Relaxed structures: P41212 Ti5Si4(001) on Fm-3m HfN(100)

2 cells of Ti5Si4(001) on 9 of HfN(100), with [1-10] along [011]; the film is strained by +1.4% and +1.4% in the plane and −0.5% along its normal. The learned potential PET-MAD placed the film on the substrate, for up to three pairs of terminations. DFT then relaxed up to 6 Å on each side of the interface, with the rest of the substrate held and the rest of the film rigid, and the same atoms of each slab alone.

The interface (54 Hf, 54 N, 32 Si and 40 Ti atoms), relaxed in r2SCAN+rVV10:
180
Lattice="9.5759 0 0 0 9.5759 0 0 0 38.4" pbc="T T F"
N 0.007 0 6.975
N 3.199 0 6.975
N 6.391 0 6.975
N 0.007 3.192 6.975
N 3.199 3.192 6.975
N 6.391 3.192 6.975
N 0.007 6.384 6.975
N 3.199 6.384 6.975
N 6.391 6.384 6.975
Hf 1.601 1.596 7.176
Hf 4.793 1.596 7.176
Hf 7.985 1.596 7.176
Hf 1.601 4.788 7.176
Hf 4.793 4.788 7.176
Hf 7.985 4.788 7.176
Hf 1.601 7.98 7.176
Hf 4.793 7.98 7.176
Hf 7.985 7.98 7.176
N 1.6 1.595 9.314
N 4.792 1.595 9.314
N 7.984 1.595 9.314
Hf 0.002 3.191 9.335
Hf 3.194 3.191 9.335
Hf 6.386 3.191 9.335
N 1.6 4.787 9.314
N 4.792 4.787 9.314
N 7.984 4.787 9.314
Hf 0.002 6.383 9.335
Hf 3.194 6.383 9.335
Hf 6.386 6.383 9.335
N 1.6 7.979 9.314
N 4.792 7.979 9.314
N 7.984 7.979 9.314
Hf 0.002 9.575 9.335
Hf 3.194 9.575 9.335
Hf 6.386 9.575 9.335
N 0 0 11.587
N 3.192 0 11.587
N 6.384 0 11.587
Hf 1.596 1.596 11.587
Hf 4.788 1.596 11.587
Hf 7.98 1.596 11.587
N 0 3.192 11.587
N 3.192 3.192 11.587
N 6.384 3.192 11.587
Hf 1.596 4.788 11.587
Hf 4.788 4.788 11.587
Hf 7.98 4.788 11.587
N 0 6.384 11.587
N 3.192 6.384 11.587
N 6.384 6.384 11.587
Hf 1.596 7.98 11.587
Hf 4.788 7.98 11.587
Hf 7.98 7.98 11.587
N 1.595 1.591 13.771
N 4.791 1.588 13.796
N 7.978 1.585 13.801
Hf 3.192 3.191 13.829
Hf 6.389 3.188 13.842
Hf 9.566 3.19 13.839
N 1.591 4.794 13.789
N 4.792 4.795 13.785
N 7.977 4.8 13.818
Hf 0.001 6.388 13.846
Hf 3.194 6.395 13.84
Hf 6.377 6.388 13.838
N 1.588 7.977 13.845
Hf 0.001 9.57 13.842
Hf 3.195 9.563 13.84
Hf 6.383 9.571 13.85
N 4.793 7.979 13.856
N 7.979 7.973 13.857
Hf 4.789 1.545 16.03
Hf 1.587 1.552 15.999
Hf 7.986 1.563 16.033
N 3.197 3.179 16.04
Hf 1.591 4.822 16.009
Hf 4.772 4.834 16.018
N 6.368 3.19 16.102
N 9.572 3.196 16.113
Hf 7.963 4.809 16.093
Hf 1.626 7.972 16.145
Hf 4.795 7.972 16.14
N 3.19 6.398 16.188
N 6.385 6.391 16.183
N 9.568 6.399 16.163
Hf 7.96 7.986 16.157
N 0.004 9.542 16.159
N 3.202 9.561 16.188
N 6.377 9.563 16.205
N 7.982 1.541 18.192
N 1.619 1.577 18.16
Hf 3.144 3.134 18.165
N 1.586 4.815 18.196
N 4.751 4.758 18.173
N 4.759 1.625 18.313
Hf 0.038 3.17 18.339
Hf 6.275 3.201 18.278
N 7.954 4.777 18.29
N 1.641 7.96 18.364
N 4.795 8.007 18.446
N 7.98 7.978 18.38
Hf 0.098 0.038 18.472
Hf 9.533 6.367 18.473
Hf 6.336 0.001 18.616
Hf 3.23 0.058 18.597
Hf 3.305 6.362 18.61
Hf 6.354 6.353 18.601
Si 8.037 1.844 20.002
Si 1.755 4.576 20.024
Ti 7.644 4.321 20.387
Ti 1.572 7.976 20.497
Ti 8.161 7.972 20.535
Ti 3.827 3.277 20.858
Ti 4.885 8.003 20.88
Si 5.251 5.393 21.12
Si 0.116 0.349 21.292
Ti 0.286 3.098 21.352
Si 0.188 6.016 21.413
Si 4.876 0.986 21.497
Ti 2.489 0.844 21.996
Ti 2.719 5.655 22.033
Ti 7.253 0.939 22.135
Ti 7.45 5.87 22.33
Si 3.018 8.033 22.727
Si 7.789 3.324 22.825
Si 6.841 8.148 22.809
Si 2.272 3.224 22.887
Ti 5.007 3.228 23.226
Ti 0.167 7.989 23.226
Ti 0.176 1.588 23.635
Ti 4.978 6.42 23.591
Ti 4.926 9.474 24.033
Ti 0.281 4.667 24.08
Si 2.094 9.509 24.384
Si 6.842 4.742 24.474
Si 3.065 4.721 24.562
Si 7.807 9.523 24.56
Ti 7.408 2.324 25.127
Ti 2.628 7.103 25.103
Ti 2.593 2.29 25.2
Ti 7.367 7.111 25.151
Si 4.978 1.891 25.716
Si 0.19 6.679 25.716
Si 0.18 2.814 25.901
Si 4.968 7.602 25.901
Ti 5.006 4.74 26.279
Ti 0.218 9.528 26.279
Ti 8.107 4.724 26.657
Ti 3.319 9.512 26.657
Ti 1.641 4.733 27.055
Ti 6.429 9.521 27.055
Si 6.452 2.775 27.42
Si 1.664 7.563 27.42
Si 1.659 1.911 27.585
Si 6.447 6.699 27.585
Ti 4.054 2.283 28.142
Ti 8.841 7.071 28.142
Ti 8.792 2.316 28.214
Ti 4.005 7.104 28.214
Si 3.606 4.712 28.768
Si 8.393 9.499 28.768
Si 9.346 4.724 28.926
Si 4.558 9.512 28.926
Ti 6.458 4.665 29.167
Ti 1.67 9.453 29.167
Ti 6.467 1.558 29.721
Ti 1.679 6.345 29.721
Ti 1.71 3.23 29.971
Ti 6.498 8.018 29.971
Si 4.565 3.3 30.514
Si 9.353 8.088 30.514
Si 8.329 3.314 30.611
Si 3.541 8.102 30.611
Ti 8.865 0.937 31.09
Ti 4.077 5.725 31.09
Ti 4.07 0.966 31.172
Ti 8.858 5.754 31.172
Si 1.676 1.128 31.465
Si 6.463 5.916 31.465

The strained slab of P41212 Ti5Si4(001) alone (32 Si and 40 Ti atoms), relaxed in r2SCAN+rVV10:
72
Lattice="9.5759 0 0 0 9.5759 0 0 0 25.6" pbc="T T F"
Si 6.404 0.591 7.003
Si 1.616 5.379 7.003
Ti 6.364 3.158 7.703
Ti 3.331 3.322 7.748
Ti 1.576 7.947 7.703
Ti 8.119 8.11 7.748
Si 0.158 0.409 8.38
Ti 0.356 3.41 8.432
Si 4.946 5.197 8.38
Ti 5.144 8.198 8.432
Si 4.871 1.288 8.68
Si 0.083 6.076 8.68
Ti 2.482 0.928 9.243
Ti 7.27 5.716 9.243
Ti 7.369 0.898 9.361
Ti 2.581 5.686 9.361
Si 7.79 3.297 9.855
Si 3.002 8.085 9.855
Si 2.219 3.267 10.047
Si 7.007 8.055 10.047
Ti 4.986 3.267 10.383
Ti 0.198 8.055 10.383
Ti 0.193 1.644 10.748
Ti 4.981 6.432 10.748
Ti 0.186 4.719 11.177
Ti 4.974 9.507 11.177
Si 6.885 4.758 11.558
Si 2.097 9.546 11.558
Si 3.057 4.74 11.762
Si 7.845 9.528 11.762
Ti 2.619 2.308 12.342
Ti 7.431 2.346 12.258
Ti 2.643 7.134 12.258
Ti 7.407 7.096 12.342
Si 5.005 1.914 12.863
Si 0.217 6.702 12.863
Si 0.207 2.837 13.048
Si 4.995 7.625 13.048
Ti 5.032 4.763 13.426
Ti 0.244 9.551 13.426
Ti 8.133 4.747 13.804
Ti 3.345 9.535 13.804
Ti 1.668 4.756 14.202
Ti 6.455 9.544 14.202
Si 6.478 2.799 14.567
Si 1.69 7.587 14.567
Si 1.685 1.935 14.732
Si 6.473 6.722 14.732
Ti 4.08 2.306 15.289
Ti 8.868 7.094 15.289
Ti 8.819 2.339 15.361
Ti 4.031 7.127 15.361
Si 3.632 4.735 15.915
Si 8.42 9.523 15.915
Si 9.372 4.747 16.073
Si 4.584 9.535 16.073
Ti 6.485 4.688 16.314
Ti 1.697 9.476 16.314
Ti 6.494 1.581 16.868
Ti 1.706 6.369 16.868
Ti 1.737 3.253 17.118
Ti 6.525 8.041 17.118
Si 4.592 3.323 17.661
Si 9.38 8.111 17.661
Si 8.355 3.337 17.758
Si 3.567 8.125 17.758
Ti 8.892 0.96 18.237
Ti 4.104 5.748 18.237
Ti 4.096 0.989 18.319
Ti 8.884 5.777 18.319
Si 1.702 1.151 18.611
Si 6.49 5.939 18.611

The strained slab of P41212 Ti5Si4(001) alone (32 Si and 40 Ti atoms), relaxed in r2SCAN+rVV10:
72
Lattice="9.5759 0 0 0 9.5759 0 0 0 25.6" pbc="T T F"
Ti 5.72 0.448 7.144
Ti 0.932 5.236 7.144
Si 7.1 2.558 7.574
Si 2.312 7.346 7.574
Ti 2.524 0.488 7.738
Ti 7.312 5.276 7.738
Si 2.346 3.146 7.899
Si 7.134 7.934 7.899
Ti 9.469 2.91 8.439
Ti 4.681 7.698 8.439
Ti 4.747 2.875 8.556
Ti 9.535 7.663 8.556
Si 0.436 0.485 9.151
Si 5.224 5.273 9.151
Si 4.437 0.457 9.296
Si 9.225 5.245 9.295
Ti 7.151 0.481 9.543
Ti 2.363 5.269 9.543
Ti 7.18 3.616 10.016
Ti 2.392 8.404 10.016
Ti 2.424 1.878 10.447
Ti 7.212 6.666 10.447
Si 9.087 1.957 10.787
Si 4.299 6.745 10.787
Si 5.246 1.938 10.983
Si 0.458 6.726 10.983
Ti 4.838 4.329 11.502
Ti 0.05 9.117 11.502
Ti 0.02 4.296 11.607
Ti 4.808 9.084 11.607
Si 2.409 3.892 12.094
Si 7.197 8.68 12.094
Si 2.406 0.017 12.287
Si 7.194 4.805 12.287
Ti 7.215 1.966 12.668
Ti 2.427 6.754 12.668
Ti 0.734 1.94 13.055
Ti 5.522 6.728 13.055
Ti 3.861 1.972 13.438
Ti 8.649 6.76 13.438
Si 8.656 0.017 13.796
Si 3.868 4.805 13.796
Si 8.65 3.913 14.006
Si 3.862 8.701 14.006
Ti 1.462 4.285 14.517
Ti 6.25 9.073 14.517
Ti 6.213 4.31 14.57
Ti 1.426 9.098 14.57
Si 5.811 1.932 15.154
Si 1.023 6.72 15.154
Si 1.988 1.947 15.296
Si 6.776 6.735 15.296
Ti 8.668 1.861 15.616
Ti 3.88 6.649 15.616
Ti 3.88 3.614 16.049
Ti 8.668 8.402 16.049
Ti 3.89 0.495 16.57
Ti 8.678 5.283 16.57
Si 1.101 0.461 16.92
Si 6.658 0.459 16.852
Si 1.87 5.247 16.852
Si 5.889 5.249 16.92
Ti 1.525 2.896 17.622
Ti 6.239 2.866 17.56
Ti 1.451 7.654 17.56
Ti 6.313 7.684 17.622
Si 8.663 3.079 18.044
Si 3.875 7.867 18.044
Ti 8.653 0.508 18.348
Ti 3.865 5.296 18.348
Si 3.888 2.661 18.447
Si 8.676 7.449 18.447

The interface (54 Hf, 54 N, 32 Si and 40 Ti atoms), relaxed in r2SCAN+rVV10:
180
Lattice="9.5759 0 0 0 9.5759 0 0 0 38.4" pbc="T T F"
N 0.007 0 6.811
N 3.199 0 6.811
N 6.391 0 6.811
N 0.007 3.192 6.811
N 3.199 3.192 6.811
N 6.391 3.192 6.811
N 0.007 6.384 6.811
N 3.199 6.384 6.811
N 6.391 6.384 6.811
Hf 1.601 1.596 7.012
Hf 4.793 1.596 7.012
Hf 7.985 1.596 7.012
Hf 1.601 4.788 7.012
Hf 4.793 4.788 7.012
Hf 7.985 4.788 7.012
Hf 1.601 7.98 7.012
Hf 4.793 7.98 7.012
Hf 7.985 7.98 7.012
N 1.6 1.595 9.15
N 4.792 1.595 9.15
N 7.984 1.595 9.15
Hf 0.002 3.191 9.172
Hf 3.194 3.191 9.172
Hf 6.386 3.191 9.172
N 1.6 4.787 9.15
N 4.792 4.787 9.15
N 7.984 4.787 9.15
Hf 0.002 6.383 9.172
Hf 3.194 6.383 9.172
Hf 6.386 6.383 9.172
N 1.6 7.979 9.15
N 4.792 7.979 9.15
N 7.984 7.979 9.15
Hf 0.002 9.575 9.172
Hf 3.194 9.575 9.172
Hf 6.386 9.575 9.172
N 0 0 11.424
N 3.192 0 11.424
N 6.384 0 11.424
Hf 1.596 1.596 11.424
Hf 4.788 1.596 11.424
Hf 7.98 1.596 11.424
N 0 3.192 11.424
N 3.192 3.192 11.424
N 6.384 3.192 11.424
Hf 1.596 4.788 11.424
Hf 4.788 4.788 11.424
Hf 7.98 4.788 11.424
N 0 6.384 11.424
N 3.192 6.384 11.424
N 6.384 6.384 11.424
Hf 1.596 7.98 11.424
Hf 4.788 7.98 11.424
Hf 7.98 7.98 11.424
N 1.601 1.591 13.645
N 7.975 1.59 13.636
N 4.778 4.786 13.63
N 7.986 4.789 13.636
Hf 3.189 6.386 13.645
N 1.593 7.976 13.647
N 4.788 7.981 13.644
Hf 6.393 0.007 13.682
Hf 9.566 0.003 13.683
N 4.783 1.591 13.665
Hf 3.187 3.192 13.687
Hf 6.39 3.174 13.693
Hf 9.571 3.182 13.694
N 1.599 4.79 13.655
Hf 0.008 6.384 13.692
Hf 6.383 6.386 13.693
N 7.98 7.975 13.668
Hf 3.189 9.572 13.681
Hf 1.547 1.581 15.894
Hf 7.976 1.564 15.891
N 3.193 3.179 15.945
Hf 1.618 4.816 15.912
Hf 4.776 4.825 15.877
Hf 7.974 4.771 15.893
N 3.193 6.379 15.903
N 6.399 6.389 15.931
Hf 1.632 7.963 15.911
Hf 4.762 7.961 15.907
N 3.187 0.015 15.989
Hf 4.795 1.574 15.958
N -0.001 3.202 16.011
N 6.371 3.188 15.971
N 9.567 6.387 15.967
Hf 7.988 7.997 15.971
N 0.004 9.547 16.042
N 6.374 9.557 16.032
N 1.541 1.603 18.004
N 7.977 1.562 18.126
Hf 3.176 3.302 18.144
N 4.743 4.832 18.098
N 7.983 4.753 18.11
Hf 6.361 6.326 18.116
N 1.689 7.936 18.09
N 4.713 7.99 18.075
N 4.741 1.612 18.182
Hf 6.37 3.164 18.203
Hf 9.483 3.176 18.246
N 1.649 4.795 18.244
Hf 0.156 6.336 18.209
N 8.022 7.928 18.193
Hf 3.167 9.553 18.232
Hf 9.556 0.006 18.41
Hf 6.351 9.562 18.467
Hf 3.278 6.434 18.852
Si 1.62 1.8 19.976
Ti 4.311 1.879 20.339
Ti 8.092 7.449 20.269
Si 5.583 7.187 20.551
Si 6.757 2.253 20.808
Ti 1.539 4.269 20.77
Si 1.278 6.77 20.839
Ti 6.329 4.726 21.085
Ti 1.609 9.21 21.212
Ti 6.356 9.47 21.457
Si 3.88 4.1 21.706
Si 8.763 5.174 21.736
Si 8.748 9.184 21.815
Si 3.906 0.1 21.984
Ti 8.714 2.27 22.35
Ti 3.725 6.931 22.253
Ti 2.261 2.164 22.628
Ti 6.99 7.008 22.734
Ti 5.298 2.258 23.157
Ti 0.426 7.037 23.231
Si 5.332 5.077 23.416
Si 0.596 0.332 23.483
Si 0.59 4.154 23.458
Si 5.324 8.915 23.735
Ti 2.947 4.52 24.151
Ti 7.741 4.614 24.163
Ti 7.723 9.374 24.195
Ti 2.895 9.352 24.276
Si 7.312 2.232 24.776
Si 2.511 6.951 24.754
Si 3.405 2.19 24.949
Si 8.184 6.997 24.987
Ti 0.55 2.224 25.288
Ti 5.343 6.935 25.325
Ti 5.34 3.874 25.724
Ti 0.552 8.662 25.724
Ti 5.372 0.747 26.105
Ti 0.584 5.535 26.105
Si 8.21 0.738 26.48
Si 3.421 5.526 26.48
Si 2.518 0.748 26.67
Si 7.307 5.536 26.67
Ti 7.683 3.147 27.158
Ti 2.896 7.935 27.158
Ti 2.939 3.179 27.256
Ti 7.727 7.967 27.256
Si 0.551 3.565 27.786
Si 5.339 8.353 27.786
Si 5.355 2.627 27.976
Si 0.568 7.415 27.976
Ti 0.509 0.711 28.319
Ti 5.297 5.498 28.319
Ti 7.003 0.715 28.744
Ti 2.215 5.503 28.744
Ti 3.894 0.691 29.198
Ti 8.682 5.479 29.198
Si 8.636 2.727 29.462
Si 3.848 7.515 29.462
Si 3.871 3.56 29.614
Si 8.659 8.348 29.614
Ti 1.474 3.075 30.211
Ti 6.262 7.863 30.211
Ti 6.303 3.024 30.315
Ti 1.515 7.812 30.315
Si 1.776 0.661 30.836
Si 6.564 5.449 30.836
Ti 8.695 0.847 31.052
Ti 3.907 5.635 31.052
Si 5.943 0.629 31.158
Si 1.155 5.417 31.158
Ti 8.636 4.003 31.616
Ti 3.848 8.791 31.616

The strained slab of P41212 Ti5Si4(001) alone (32 Si and 40 Ti atoms), relaxed in r2SCAN+rVV10:
72
Lattice="9.5759 0 0 0 9.5759 0 0 0 25.6" pbc="T T F"
Si 1.254 2.169 7.086
Si 6.042 6.957 7.086
Ti 3.883 2.143 7.241
Ti 8.671 6.931 7.241
Si 6.459 2.153 7.54
Si 1.671 6.941 7.54
Ti 1.483 4.502 8.026
Ti 6.309 4.609 7.958
Ti 6.271 9.29 8.026
Ti 1.521 9.397 7.958
Si 3.88 4.192 8.643
Si 8.668 8.98 8.643
Si 3.873 0.131 8.741
Si 8.66 4.919 8.741
Ti 8.696 2.182 9
Ti 3.909 6.97 9
Ti 2.249 2.176 9.525
Ti 7.037 6.964 9.525
Ti 5.25 2.161 9.999
Ti 0.462 6.949 9.999
Si 0.566 0.281 10.287
Si 5.354 5.069 10.287
Si 0.545 4.1 10.441
Si 5.333 8.888 10.441
Ti 2.929 4.517 11.019
Ti 7.717 9.305 11.019
Ti 7.688 4.548 11.088
Ti 2.901 9.336 11.088
Si 7.311 2.156 11.569
Si 2.522 6.944 11.569
Si 3.404 2.165 11.799
Si 8.192 6.953 11.799
Ti 0.568 2.152 12.147
Ti 5.356 6.94 12.148
Ti 5.338 3.84 12.554
Ti 0.55 8.628 12.554
Ti 5.37 0.713 12.934
Ti 0.582 5.501 12.934
Si 8.207 0.704 13.31
Si 3.419 5.492 13.31
Si 2.516 0.714 13.5
Si 7.304 5.502 13.5
Ti 7.681 3.113 13.988
Ti 2.893 7.901 13.988
Ti 2.936 3.145 14.086
Ti 7.724 7.933 14.086
Si 0.548 3.531 14.616
Si 5.337 8.319 14.616
Si 5.353 2.593 14.806
Si 0.565 7.381 14.806
Ti 0.507 0.677 15.149
Ti 5.295 5.465 15.149
Ti 7.001 0.681 15.574
Ti 2.213 5.469 15.574
Ti 3.892 0.657 16.028
Ti 8.68 5.445 16.028
Si 8.634 2.693 16.292
Si 3.846 7.481 16.292
Si 3.868 3.527 16.444
Si 8.656 8.315 16.444
Ti 1.472 3.041 17.04
Ti 6.26 7.829 17.04
Ti 6.301 2.99 17.145
Ti 1.513 7.778 17.145
Si 1.774 0.627 17.666
Si 6.562 5.415 17.666
Ti 8.693 0.814 17.881
Ti 3.905 5.602 17.881
Si 5.941 0.595 17.988
Si 1.153 5.383 17.988
Ti 8.634 3.969 18.446
Ti 3.846 8.757 18.446
